Relaxed structures from a DFT study of these cases:
- tetrakis(dimethylamido)hafnium adsorbed on a full inhibitor layer of butanal (bound by butanal → C4H7O* + ½ H2; 5.9 per nm²) on bare Mo(110)
- the reaction Hf(NMe2)4 → C8H23HfN4* + H* (by C-H scission; Hf(NMe2)4 = tetrakis(dimethylamido)hafnium) at a full inhibitor layer of butanal (bound by butanal → C4H7O* + ½ H2; 5.9 per nm²) on bare Mo(110)
- the reaction Hf(NMe2)4 → Hf(NMe2)3* + NMe2* (Hf(NMe2)4 = tetrakis(dimethylamido)hafnium) at a full inhibitor layer of butanal (bound by butanal → C4H7O* + ½ H2; 5.9 per nm²) on bare Mo(110)
- the reaction [C4H7O]* + Hf(NMe2)4 → NMe2* + [C4H7O]Hf(NMe2)3* (Hf(NMe2)4 = tetrakis(dimethylamido)hafnium) at a full inhibitor layer of butanal (bound by butanal → C4H7O* + ½ H2; 5.9 per nm²) on bare Mo(110)
- tetrakis(dimethylamido)hafnium adsorbed on a full inhibitor layer of butanal (bound by butanal → C4H7O* + ½ H2; 5.9 per nm²), less one molecule per cell, on bare Mo(110)
- the reaction Hf(NMe2)4 → C8H23HfN4* + H* (by C-H scission; Hf(NMe2)4 = tetrakis(dimethylamido)hafnium) at a full inhibitor layer of butanal (bound by butanal → C4H7O* + ½ H2; 5.9 per nm²), less one molecule per cell, on bare Mo(110)
- the reaction [C4H7O]* + Hf(NMe2)4 → NMe2* + [C4H7O]Hf(NMe2)3* (Hf(NMe2)4 = tetrakis(dimethylamido)hafnium) at a full inhibitor layer of butanal (bound by butanal → C4H7O* + ½ H2; 5.9 per nm²), less one molecule per cell, on bare Mo(110)
- the reaction Hf(NMe2)4 → Hf(NMe2)3* + NMe2* (Hf(NMe2)4 = tetrakis(dimethylamido)hafnium) at a full inhibitor layer of butanal (bound by butanal → C4H7O* + ½ H2; 5.9 per nm²), less one molecule per cell, on bare Mo(110)

They can include metastable forms and reference structures, such as a clean host or a free molecule. Learned potentials proposed many of the starting structures, and made any amorphous part.

A slab (C44H87HfMo88N4O9, net moment 0.9 μB), relaxed in r2SCAN+rVV10 with the first 44 atoms held:
233
Lattice="12.9631 0 0 -6.1003 11.8623 0 0 0 32.5" pbc="T T F"
Mo 6.482 0 6
Mo 9.15 0.539 6
Mo 11.819 1.078 6
Mo 1.525 1.618 6
Mo 4.194 2.157 6
Mo 6.863 2.696 6
Mo 9.532 3.235 6
Mo -0.762 3.774 6
Mo 1.906 4.314 6
Mo 4.575 4.853 6
Mo 7.244 5.392 6
Mo -3.05 5.931 6
Mo -0.381 6.47 6
Mo 2.288 7.01 6
Mo 4.957 7.549 6
Mo 7.625 8.088 6
Mo -2.669 8.627 6
Mo 0 9.166 6
Mo 2.669 9.706 6
Mo 5.338 10.245 6
Mo -4.957 10.784 6
Mo -2.288 11.323 6
Mo 0 0 8.223
Mo 2.669 0.539 8.223
Mo 5.338 1.078 8.223
Mo 8.007 1.618 8.223
Mo 10.676 2.157 8.223
Mo 0.381 2.696 8.223
Mo 3.05 3.235 8.223
Mo 5.719 3.774 8.223
Mo 8.388 4.314 8.223
Mo -1.906 4.853 8.223
Mo 0.763 5.392 8.223
Mo 3.431 5.931 8.223
Mo 6.1 6.47 8.223
Mo 8.769 7.01 8.223
Mo -1.525 7.549 8.223
Mo 1.144 8.088 8.223
Mo 3.813 8.627 8.223
Mo 6.482 9.166 8.223
Mo -3.813 9.706 8.223
Mo -1.144 10.245 8.223
Mo 1.525 10.784 8.223
Mo 4.194 11.323 8.223
Mo 1.51 1.595 10.413
Mo 4.181 2.188 10.406
Mo 9.553 3.227 10.386
Mo 2.282 7.016 10.439
Mo 7.632 8.084 10.441
Mo -0.002 9.2 10.438
Mo 5.319 10.235 10.435
Mo -4.958 10.758 10.41
Mo -2.312 11.339 10.428
Mo 6.459 0.004 10.47
Mo 9.125 0.518 10.507
Mo 11.819 1.054 10.461
Mo 6.886 2.703 10.486
Mo -0.749 3.764 10.469
Mo 1.891 4.298 10.464
Mo 4.604 4.858 10.487
Mo 7.254 5.4 10.485
Mo 9.917 5.91 10.474
Mo -0.377 6.46 10.5
Mo 4.958 7.551 10.48
Mo -2.654 8.615 10.503
Mo 2.67 9.726 10.461
Mo 2.693 0.548 12.531
Mo 10.663 2.183 12.518
Mo 2.97 3.134 12.549
Mo 12.908 0.054 12.578
Mo 5.319 1.101 12.57
Mo 7.918 1.749 12.639
Mo 8.459 4.239 12.63
Mo 3.421 5.877 12.596
Mo -1.444 7.578 12.591
Mo 1.162 8.022 12.61
Mo 3.833 8.575 12.622
Mo 6.514 9.123 12.595
Mo -3.783 9.694 12.646
Mo 0.409 2.661 12.733
Mo 5.579 3.811 12.669
Mo -1.948 4.758 12.675
Mo 0.812 5.383 12.703
Mo 6.306 6.534 12.729
Mo 8.775 7.026 12.732
Mo 1.582 10.717 12.711
Mo -1.125 10.233 12.757
Mo 4.229 11.355 12.781
H -2.883 10.903 13.724
O 6.877 0.448 14.018
O 3.911 4.204 14.097
O -2.477 6.405 14.098
O 3.772 7.224 14.213
O 10.522 0.995 14.286
O -0.143 4.255 14.311
O 6.296 5.063 14.259
O -3.978 8.504 14.331
O 2.969 10.63 14.411
C 11.674 0.27 14.545
C 2.535 7.808 14.496
C -0.492 11.854 14.486
C -0.04 1.062 14.57
C 7.609 4.765 14.606
C 1.391 6.918 14.601
C 7.772 9.128 14.552
C 7.921 3.351 14.733
H 1.788 5.881 14.668
C 6.616 8.252 14.705
H -0.385 2.091 14.76
H 7.002 2.761 14.859
H 6.983 7.221 14.856
C -0.532 10.459 14.907
H 5.101 0.74 15.117
H 2.618 8.612 15.221
H -5.112 9.977 15.228
H 0.463 10.088 15.163
H -4.364 11.833 15.215
H 8.051 5.465 15.318
H 5.418 11.404 15.34
C 3.954 3.938 15.436
C -2.448 6.145 15.446
H 8.283 0.252 15.613
C 1.027 0.708 15.608
H 9.852 3.636 15.599
C 0.383 4.087 15.561
H 1.454 4.277 15.62
C 2.731 11.177 15.627
H 9.309 1.994 15.676
H 3.898 2.872 15.661
H -1.879 5.25 15.669
H 0.044 8.202 15.665
H 1.617 1.617 15.772
C 8.968 3.021 15.78
H -0.335 6.516 15.787
C 0.492 7.217 15.783
H 4.807 8.03 15.847
H 5.418 9.66 15.789
C 5.722 8.617 15.875
H -1.904 9.098 15.862
H -2.418 10.759 15.895
C -1.535 10.117 15.999
H 4.122 5.911 16.089
H -3.547 7.744 16.285
C 4.048 4.869 16.386
C -2.98 6.839 16.454
H -1.318 3.411 16.621
C -0.262 3.67 16.656
C 3.054 10.637 16.806
C 0.456 0.218 16.936
H 3.604 9.703 16.865
H 6.948 11.056 16.874
C 1.218 7.123 17.124
H -0.387 0.84 17.244
C 8.447 3.253 17.195
H 2.015 7.866 17.212
C 6.437 8.377 17.202
H 1.663 6.134 17.251
H 6.722 7.326 17.291
H 7.355 8.965 17.283
H 7.539 2.668 17.374
H 8.199 4.304 17.351
C -0.932 10.267 17.395
H -0.044 9.639 17.506
H -0.625 11.298 17.587
H 1.207 0.249 17.727
H 1.514 3.772 17.805
C 4.067 4.539 17.842
H 8.13 0.297 17.864
H 9.186 2.963 17.949
H -2.291 5.416 17.877
C -2.663 6.444 17.864
H 0.521 7.286 17.949
C 0.47 3.482 17.951
H 4.047 3.453 17.966
H 5.8 8.629 18.057
C 2.686 11.313 18.088
H 0.49 2.42 18.214
H 6.202 4.773 18.154
H -1.826 7.068 18.212
H -1.651 9.971 18.167
H 10.543 0.697 18.308
H 5.484 1.561 18.307
H 3.157 4.921 18.324
H 5.256 6.222 18.505
C 5.264 5.134 18.579
H 8.283 6.013 18.576
H 2.098 10.627 18.713
H 3.006 1.631 18.925
C 9.154 6.609 18.855
H 8.842 7.654 18.911
H -3.724 10.772 18.867
C 3.899 11.804 18.88
H -0.113 5.318 18.972
C -0.12 4.241 19.14
H 4.594 10.986 19.088
H -1.154 3.937 19.324
C 5.69 1.493 19.387
H 6.605 0.91 19.512
H 5.243 4.872 19.64
H 7.85 9.773 19.633
H 5.882 2.515 19.741
C -4.114 10.19 19.69
H 9.702 0.384 19.834
H 9.467 6.295 19.855
H 1.016 8.576 19.854
C 3.352 1.6 19.97
H 0.453 4.032 20.047
N 4.601 0.875 20.104
H -0.705 8.258 20.122
H 3.437 2.64 20.321
H 2.553 1.12 20.551
C 0.213 8.6 20.605
N -3.334 9.987 20.783
N 0.039 9.929 21.149
H 2.087 10.473 21.076
Hf -1.62 11.088 21.256
H 0.479 7.871 21.386
H -4.137 8.139 21.415
C -3.916 9.135 21.813
C 1.249 10.417 21.786
H -4.846 9.564 22.206
H 1.094 11.421 22.196
H -3.221 9.016 22.648
H 1.563 9.766 22.616
H 3.757 1.819 22.841
N -1.763 11.696 23.193
C 3.982 1.151 23.675
H -1.113 9.826 23.903
H 3.099 1.12 24.33
H 4.8 1.605 24.255
C -1.443 10.798 24.283
H -2.309 10.625 24.941
H -0.631 11.196 24.911

A slab (C40H80HfMo88N4O8), relaxed in r2SCAN+rVV10 with the first 44 atoms held:
221
Lattice="12.9631 0 0 -6.1003 11.8623 0 0 0 32.5" pbc="T T F"
Mo 6.482 0 6
Mo 9.15 0.539 6
Mo 11.819 1.078 6
Mo 1.525 1.618 6
Mo 4.194 2.157 6
Mo 6.863 2.696 6
Mo 9.532 3.235 6
Mo -0.762 3.774 6
Mo 1.906 4.314 6
Mo 4.575 4.853 6
Mo 7.244 5.392 6
Mo -3.05 5.931 6
Mo -0.381 6.47 6
Mo 2.288 7.01 6
Mo 4.957 7.549 6
Mo 7.625 8.088 6
Mo -2.669 8.627 6
Mo 0 9.166 6
Mo 2.669 9.706 6
Mo 5.338 10.245 6
Mo -4.957 10.784 6
Mo -2.288 11.323 6
Mo 0 0 8.223
Mo 2.669 0.539 8.223
Mo 5.338 1.078 8.223
Mo 8.007 1.618 8.223
Mo 10.676 2.157 8.223
Mo 0.381 2.696 8.223
Mo 3.05 3.235 8.223
Mo 5.719 3.774 8.223
Mo 8.388 4.314 8.223
Mo -1.906 4.853 8.223
Mo 0.763 5.392 8.223
Mo 3.431 5.931 8.223
Mo 6.1 6.47 8.223
Mo 8.769 7.01 8.223
Mo -1.525 7.549 8.223
Mo 1.144 8.088 8.223
Mo 3.813 8.627 8.223
Mo 6.482 9.166 8.223
Mo -3.813 9.706 8.223
Mo -1.144 10.245 8.223
Mo 1.525 10.784 8.223
Mo 4.194 11.323 8.223
Mo 1.519 1.587 10.438
Mo 4.176 2.167 10.428
Mo 9.54 3.225 10.38
Mo 9.897 5.912 10.414
Mo 2.294 7.029 10.439
Mo -2.647 8.615 10.443
Mo 0.006 9.189 10.408
Mo -4.959 10.764 10.416
Mo 6.473 0.002 10.462
Mo 9.128 0.519 10.493
Mo 11.819 1.065 10.461
Mo 6.866 2.692 10.507
Mo -0.75 3.77 10.465
Mo 1.9 4.309 10.473
Mo 4.599 4.853 10.492
Mo 7.249 5.39 10.493
Mo -0.373 6.464 10.473
Mo 4.966 7.557 10.491
Mo 7.642 8.098 10.456
Mo 2.677 9.725 10.471
Mo 5.324 10.235 10.459
Mo -2.303 11.321 10.455
Mo 10.632 2.151 12.518
Mo -1.507 7.539 12.507
Mo -0.025 0.08 12.617
Mo 2.666 0.53 12.552
Mo 7.955 1.766 12.625
Mo 2.961 3.153 12.578
Mo -1.921 4.766 12.614
Mo 3.421 5.935 12.609
Mo 8.81 6.997 12.625
Mo 1.153 8.037 12.623
Mo 6.541 9.118 12.647
Mo -1.152 10.199 12.585
Mo 5.265 1.089 12.692
Mo 5.569 3.82 12.705
Mo 8.523 4.318 12.678
Mo 0.772 5.45 12.684
Mo 6.263 6.541 12.694
Mo 3.785 8.564 12.696
Mo -3.826 9.642 12.692
Mo 1.523 10.733 12.679
Mo 0.411 2.685 12.754
Mo 4.241 11.362 12.759
O 7.04 0.475 14.042
O 3.856 4.33 14.061
O -0.387 4.374 14.132
O 10.446 0.964 14.295
O 6.278 5.114 14.27
O 3.677 7.195 14.324
O 3.002 10.553 14.302
O -3.863 8.311 14.352
C 11.646 0.316 14.539
H -0.6 10.494 14.464
C -1.19 11.494 14.546
C -0.126 1.182 14.603
C 7.597 4.78 14.611
C 1.239 6.982 14.636
C 2.449 7.789 14.575
C 7.933 9.005 14.622
C 5.854 0.689 14.735
H -0.542 2.208 14.679
H 6.815 2.872 14.68
C 7.812 3.334 14.687
C 6.672 8.263 14.731
H 1.493 5.918 14.826
H 6.899 7.199 14.887
H -3.289 11.307 14.99
H 2.527 8.598 15.297
H 5.482 11.417 15.315
C 3.866 4.354 15.433
H -2.448 5.096 15.414
H 8.026 5.432 15.376
H -4.879 9.806 15.351
C -0.491 4.448 15.498
H -0.748 7.105 15.492
H 0.135 8.608 15.453
H 4.725 8.902 15.492
C -2.331 11.367 15.531
H 5.919 1.327 15.613
H 3.561 2.33 15.579
C 0.244 7.539 15.649
C 2.952 10.85 15.622
H 1.648 1.556 15.741
H 8.698 1.688 15.73
C 0.74 0.957 15.832
C 8.623 2.771 15.842
H 9.652 3.136 15.819
H 4.036 5.345 15.835
C 5.742 8.745 15.845
H -2.185 9.225 15.809
H 0.92 10.489 15.942
H -5.041 11.773 15.877
H 0.424 4.175 16.024
C 3.697 3.247 16.148
C -1.626 4.821 16.081
H 3.901 11.14 16.054
H 3.716 0.402 16.156
H 6.098 9.72 16.2
C -2.193 10.131 16.416
C 1.865 10.77 16.394
H 5.372 6.785 16.661
H -0.464 2.298 17.042
C 5.717 7.761 17.01
H -1.267 10.173 16.999
C -0.003 1.311 17.119
C 0.705 7.333 17.091
H -3.028 10.057 17.115
H 6.925 2.738 17.201
C 7.962 3.092 17.185
H 1.689 7.783 17.247
H 12.157 0.598 17.323
H 0.784 6.269 17.331
H 7.935 4.168 17.38
H 9.33 6.192 17.377
H 6.717 7.628 17.434
C -1.877 4.929 17.548
C 3.719 3.153 17.638
H -2.138 7.092 17.595
H 0.014 7.79 17.805
H 5.049 8.092 17.81
H 4.496 2.431 17.929
H 10.515 4.054 17.885
C -2.671 6.189 17.897
C 1.844 11.093 17.854
H 7.24 0.06 18.019
H 9.722 0.476 17.974
H 0.658 1.315 17.991
H 8.489 2.612 18.014
H 2.781 2.698 17.987
H -0.932 4.905 18.1
H 4.926 4.899 18.074
H 3.188 5.205 18.114
C 3.961 4.471 18.357
H 1.412 10.246 18.404
H 6.723 10.21 18.413
H 3.909 10.639 18.363
H -4.678 11.034 18.466
C 3.191 11.459 18.463
H -4.755 9.283 18.71
H 4.727 0.195 18.849
C 7.694 10.233 18.931
H -2.868 6.246 18.969
H 0.701 3.528 19.162
H 11.603 2.098 19.339
H -2.392 10.68 19.297
H 3.962 4.332 19.439
H 3.087 11.686 19.525
C -1.806 11.507 19.701
C 0.89 3.249 20.212
H -0.962 11.074 20.262
C 11.923 1.836 20.359
H 4.73 2.204 20.436
H 1.969 3.312 20.375
N 7.549 10.451 20.354
N 3.477 0.495 20.534
N 0.399 1.924 20.514
H 11.574 0.819 20.563
H 5.725 9.402 20.553
H 0.409 4.015 20.84
H 7.173 8.429 20.845
H 11.401 2.517 21.049
C 6.74 9.432 20.98
Hf 1.51 0.306 21.063
C 4.258 1.535 21.172
H 5.063 1.117 21.797
H 3.63 2.152 21.825
H 6.651 9.623 22.051
N 1.371 0.243 23.087
H -3.251 10.608 23.061
H -0.062 1.721 23.456
C -3.843 11.189 23.777
C 0.589 1.038 24.005
H -4.402 10.473 24.397
H -3.137 11.716 24.437
H -0.042 0.407 24.65
H 1.228 1.638 24.671

A slab (C40H80HfMo88N4O8), relaxed in r2SCAN+rVV10 with the first 44 atoms held:
221
Lattice="12.9631 0 0 -6.1003 11.8623 0 0 0 32.5" pbc="T T F"
Mo 6.482 0 6
Mo 9.15 0.539 6
Mo 11.819 1.078 6
Mo 1.525 1.618 6
Mo 4.194 2.157 6
Mo 6.863 2.696 6
Mo 9.532 3.235 6
Mo -0.762 3.774 6
Mo 1.906 4.314 6
Mo 4.575 4.853 6
Mo 7.244 5.392 6
Mo -3.05 5.931 6
Mo -0.381 6.47 6
Mo 2.288 7.01 6
Mo 4.957 7.549 6
Mo 7.625 8.088 6
Mo -2.669 8.627 6
Mo 0 9.166 6
Mo 2.669 9.706 6
Mo 5.338 10.245 6
Mo -4.957 10.784 6
Mo -2.288 11.323 6
Mo 0 0 8.223
Mo 2.669 0.539 8.223
Mo 5.338 1.078 8.223
Mo 8.007 1.618 8.223
Mo 10.676 2.157 8.223
Mo 0.381 2.696 8.223
Mo 3.05 3.235 8.223
Mo 5.719 3.774 8.223
Mo 8.388 4.314 8.223
Mo -1.906 4.853 8.223
Mo 0.763 5.392 8.223
Mo 3.431 5.931 8.223
Mo 6.1 6.47 8.223
Mo 8.769 7.01 8.223
Mo -1.525 7.549 8.223
Mo 1.144 8.088 8.223
Mo 3.813 8.627 8.223
Mo 6.482 9.166 8.223
Mo -3.813 9.706 8.223
Mo -1.144 10.245 8.223
Mo 1.525 10.784 8.223
Mo 4.194 11.323 8.223
Mo 1.517 1.584 10.442
Mo 4.175 2.171 10.426
Mo 9.544 3.226 10.375
Mo 9.898 5.912 10.413
Mo 2.295 7.024 10.445
Mo -2.648 8.615 10.444
Mo 0.006 9.189 10.407
Mo -4.959 10.766 10.422
Mo 6.472 0.001 10.453
Mo 9.128 0.52 10.491
Mo 11.82 1.061 10.465
Mo 6.872 2.695 10.496
Mo -0.749 3.768 10.467
Mo 1.897 4.307 10.48
Mo 4.6 4.857 10.495
Mo 7.249 5.391 10.491
Mo -0.372 6.464 10.476
Mo 4.965 7.557 10.491
Mo 7.645 8.096 10.457
Mo 2.676 9.725 10.472
Mo 5.324 10.234 10.46
Mo -2.306 11.322 10.456
Mo 10.633 2.153 12.514
Mo -1.509 7.541 12.507
Mo -0.027 0.078 12.633
Mo 2.675 0.523 12.573
Mo 7.961 1.763 12.614
Mo 2.951 3.158 12.574
Mo -1.918 4.762 12.611
Mo 3.423 5.932 12.615
Mo 8.813 6.996 12.63
Mo 1.152 8.035 12.622
Mo 6.542 9.115 12.645
Mo -1.154 10.206 12.579
Mo 5.277 1.112 12.659
Mo 5.576 3.826 12.708
Mo 8.522 4.317 12.669
Mo 0.768 5.443 12.695
Mo 6.261 6.544 12.687
Mo 3.778 8.561 12.706
Mo -3.821 9.632 12.689
Mo 1.517 10.729 12.674
Mo 0.409 2.669 12.768
Mo 4.23 11.36 12.754
O 7.03 0.48 14.027
O 3.892 4.277 14.069
O -0.403 4.36 14.141
O 10.414 0.977 14.285
O 6.293 5.126 14.268
O 3.664 7.188 14.335
O 2.982 10.554 14.301
O -3.858 8.318 14.362
C 11.597 0.3 14.532
H -0.776 10.551 14.506
C -1.258 11.603 14.499
C -0.151 1.127 14.649
C 7.614 4.789 14.603
C 1.222 6.987 14.632
C 2.439 7.784 14.585
C 7.936 9.012 14.621
C 5.845 0.743 14.702
H -0.518 2.17 14.743
H 6.812 2.889 14.668
C 7.814 3.34 14.682
C 6.672 8.274 14.738
H 1.477 5.92 14.82
H 6.892 7.211 14.901
H -3.388 11.563 14.876
H 2.516 8.597 15.302
H -4.874 9.821 15.336
H 5.4 11.386 15.29
C 3.843 4.305 15.436
H -2.512 5.061 15.391
H 8.043 5.437 15.37
H 0.085 8.6 15.45
C -2.437 11.672 15.434
H 2.221 3.048 15.507
C -0.539 4.452 15.501
H -0.765 7.08 15.483
H 4.738 8.998 15.457
H 5.918 1.385 15.576
C 0.217 7.533 15.644
C 2.892 10.861 15.616
H 8.648 1.677 15.741
C 8.6 2.762 15.848
H 9.638 3.1 15.836
C 5.733 8.772 15.839
C 0.633 0.805 15.915
H 3.641 0.805 15.893
H 1.592 1.318 15.911
H 4.612 4.93 15.871
H 0.861 10.461 15.864
H -5.236 11.598 15.941
C 2.918 3.627 16.111
H 0.368 4.218 16.052
C -1.688 4.811 16.064
H -2.519 9.596 16.063
H 3.822 11.175 16.073
H 6.13 9.715 16.238
C 1.782 10.763 16.351
C -2.392 10.588 16.506
H 5.167 6.836 16.591
C 5.607 7.759 16.971
H -1.425 10.608 17.02
C 0.682 7.328 17.085
C -0.142 1.173 17.179
H -0.443 2.224 17.161
H 6.886 2.769 17.187
C 7.928 3.107 17.18
H 11.905 0.58 17.267
H 9.262 6.198 17.35
H 0.827 6.266 17.303
H 1.637 7.833 17.256
H -3.172 10.746 17.255
H 7.915 4.185 17.363
H 6.586 7.517 17.396
C -1.932 4.951 17.53
H -2.208 7.11 17.51
C 2.756 3.603 17.596
H 1.715 3.858 17.841
H -0.039 7.728 17.803
H 4.967 8.132 17.777
C 1.691 11.113 17.802
H 7.083 0.084 17.914
H 10.469 4.081 17.895
C -2.73 6.215 17.853
H 9.559 0.499 17.991
H 2.873 2.573 17.964
H 8.435 2.628 18.021
H -4.79 9.408 17.977
H 0.456 1.006 18.08
H -0.981 4.95 18.072
H 3.542 5.571 18.052
H 4.739 4.28 18.182
H 1.229 10.278 18.345
C 3.689 4.532 18.358
H 3.729 10.669 18.415
C 3.007 11.488 18.47
H 4.411 0.226 18.759
H 6.966 10.377 18.836
H 5.065 1.863 18.936
H -2.908 6.308 18.926
H -2.475 9.255 18.943
C 7.819 9.709 18.976
H 3.507 4.465 19.432
C 4.804 0.944 19.485
H -0.104 3.107 19.48
H 7.458 8.794 19.471
H 2.849 11.73 19.522
N -4.105 10.358 19.742
H 5.745 0.536 19.89
H 11.61 0.924 19.869
C -2.939 9.509 19.907
H 1.459 3.314 20.291
C 0.463 2.878 20.395
H -3.183 8.564 20.416
N 3.836 1.199 20.528
H -2.168 10.016 20.507
N 0.559 1.458 20.62
C 12.222 0.836 20.78
Hf 2.106 0.179 20.881
H 6.226 11.626 20.997
H 4.611 3.095 21.061
H -0.049 3.387 21.227
C 4.353 2.127 21.515
H 11.653 1.279 21.611
H 5.262 1.743 22.003
H 3.615 2.315 22.301
H -3.427 9.552 22.679
N -4.068 11.546 22.864
H 1.326 1.581 23.426
C -3.695 10.278 23.45
C 1.645 0.639 23.881
H -4.519 9.845 24.038
H -2.833 10.377 24.129
H 0.806 0.265 24.489
H 2.472 0.861 24.573

A slab (C32H56Mo88O8), relaxed in r2SCAN+rVV10 with the first 44 atoms held:
184
Lattice="12.9631 0 0 -6.1003 11.8623 0 0 0 27.5" pbc="T T F"
Mo 6.482 0 6
Mo 9.15 0.539 6
Mo 11.819 1.078 6
Mo 1.525 1.618 6
Mo 4.194 2.157 6
Mo 6.863 2.696 6
Mo 9.532 3.235 6
Mo -0.762 3.774 6
Mo 1.906 4.314 6
Mo 4.575 4.853 6
Mo 7.244 5.392 6
Mo -3.05 5.931 6
Mo -0.381 6.47 6
Mo 2.288 7.01 6
Mo 4.957 7.549 6
Mo 7.625 8.088 6
Mo -2.669 8.627 6
Mo 0 9.166 6
Mo 2.669 9.706 6
Mo 5.338 10.245 6
Mo -4.957 10.784 6
Mo -2.288 11.323 6
Mo 0 0 8.223
Mo 2.669 0.539 8.223
Mo 5.338 1.078 8.223
Mo 8.007 1.618 8.223
Mo 10.676 2.157 8.223
Mo 0.381 2.696 8.223
Mo 3.05 3.235 8.223
Mo 5.719 3.774 8.223
Mo 8.388 4.314 8.223
Mo -1.906 4.853 8.223
Mo 0.763 5.392 8.223
Mo 3.431 5.931 8.223
Mo 6.1 6.47 8.223
Mo 8.769 7.01 8.223
Mo -1.525 7.549 8.223
Mo 1.144 8.088 8.223
Mo 3.813 8.627 8.223
Mo 6.482 9.166 8.223
Mo -3.813 9.706 8.223
Mo -1.144 10.245 8.223
Mo 1.525 10.784 8.223
Mo 4.194 11.323 8.223
Mo 1.517 1.585 10.441
Mo 4.174 2.168 10.426
Mo 9.543 3.226 10.377
Mo 9.898 5.912 10.415
Mo 2.294 7.025 10.442
Mo -2.647 8.615 10.444
Mo 0.005 9.189 10.408
Mo -4.959 10.766 10.422
Mo 6.471 0 10.456
Mo 9.127 0.52 10.492
Mo 11.82 1.061 10.465
Mo 6.871 2.693 10.499
Mo -0.75 3.768 10.466
Mo 1.897 4.306 10.478
Mo 4.6 4.854 10.491
Mo 7.25 5.391 10.494
Mo -0.373 6.463 10.476
Mo 4.964 7.557 10.488
Mo 7.644 8.098 10.455
Mo 2.675 9.726 10.471
Mo 5.324 10.235 10.461
Mo -2.304 11.322 10.457
Mo 10.634 2.154 12.515
Mo -1.508 7.539 12.509
Mo -0.031 0.079 12.631
Mo 2.671 0.524 12.569
Mo 7.958 1.76 12.615
Mo 2.953 3.159 12.575
Mo -1.917 4.762 12.615
Mo 3.424 5.932 12.61
Mo 8.819 6.993 12.629
Mo 1.154 8.038 12.622
Mo 6.545 9.114 12.645
Mo -1.151 10.204 12.583
Mo 5.272 1.106 12.667
Mo 5.572 3.822 12.704
Mo 8.527 4.316 12.674
Mo 0.772 5.444 12.691
Mo 6.26 6.547 12.683
Mo 3.783 8.562 12.697
Mo -3.82 9.634 12.687
Mo 1.512 10.731 12.678
Mo 0.407 2.672 12.766
Mo 4.231 11.358 12.76
O 7.025 0.485 14.033
O 3.892 4.284 14.069
O -0.393 4.363 14.138
O 10.414 0.979 14.286
O 6.304 5.124 14.256
O 3.674 7.191 14.326
O 2.97 10.568 14.305
O -3.854 8.316 14.358
C 11.597 0.305 14.536
H -0.739 10.537 14.507
C -1.245 11.577 14.517
C -0.153 1.137 14.646
C 7.618 4.786 14.611
C 1.234 6.984 14.629
C 2.448 7.786 14.578
C 7.941 9.008 14.622
C 5.84 0.734 14.712
H -0.522 2.177 14.747
H 6.816 2.888 14.664
C 7.818 3.339 14.687
C 6.676 8.274 14.738
H 1.496 5.918 14.81
H 6.89 7.211 14.907
H -3.368 11.467 14.896
H 2.526 8.596 15.298
H -4.867 9.814 15.341
H 5.403 11.398 15.301
C 3.864 4.316 15.436
H -2.49 5.037 15.421
H 8.043 5.437 15.379
H 4.742 9.011 15.442
H 2.261 3.036 15.542
C -0.513 4.439 15.502
H -0.747 7.064 15.496
H 0.103 8.586 15.474
C -2.424 11.61 15.456
H 5.909 1.38 15.583
C 2.89 10.866 15.623
H 8.654 1.674 15.74
C 0.236 7.516 15.653
H 9.637 3.1 15.845
C 5.733 8.785 15.831
H 3.621 0.744 15.908
C 0.655 0.807 15.894
H 1.622 1.302 15.859
C 8.601 2.758 15.852
H 4.631 4.952 15.857
H 0.861 10.46 15.893
H -5.231 11.597 15.91
H 0.403 4.204 16.038
C 2.962 3.627 16.13
C -1.657 4.783 16.083
H -2.364 9.536 16.082
H 3.824 11.177 16.073
H 6.131 9.731 16.223
C 1.789 10.759 16.37
C -2.345 10.531 16.534
H 5.174 6.854 16.598
C 5.599 7.786 16.974
C 0.717 7.292 17.086
H -1.418 10.633 17.106
C -0.076 1.184 17.184
H -0.313 2.251 17.205
H 6.885 2.748 17.187
C 7.924 3.093 17.184
H -3.182 10.608 17.233
H 11.943 0.642 17.277
H 0.865 6.227 17.287
H 1.674 7.794 17.252
H 7.905 4.17 17.373
H 9.313 6.148 17.398
H 6.572 7.562 17.42
C 2.846 3.593 17.619
C -1.889 4.895 17.553
H -2.157 7.056 17.584
H 0.005 7.681 17.818
H 4.94 8.163 17.762
C 1.725 11.073 17.831
H 1.812 3.832 17.902
H 10.511 4.021 17.902
C -2.681 6.155 17.904
H 7.098 0.02 17.984
H 9.566 0.497 18.003
H 2.992 2.559 17.962
H 8.433 2.613 18.024
H 0.531 0.952 18.064
H 4.841 4.283 18.138
H -0.934 4.878 18.088
H 3.628 5.562 18.072
C 3.798 4.522 18.359
H 1.303 10.211 18.364
H 3.788 10.664 18.376
C 3.049 11.465 18.472
H -2.862 6.223 18.978
H 3.656 4.441 19.437
H 2.918 11.675 19.534
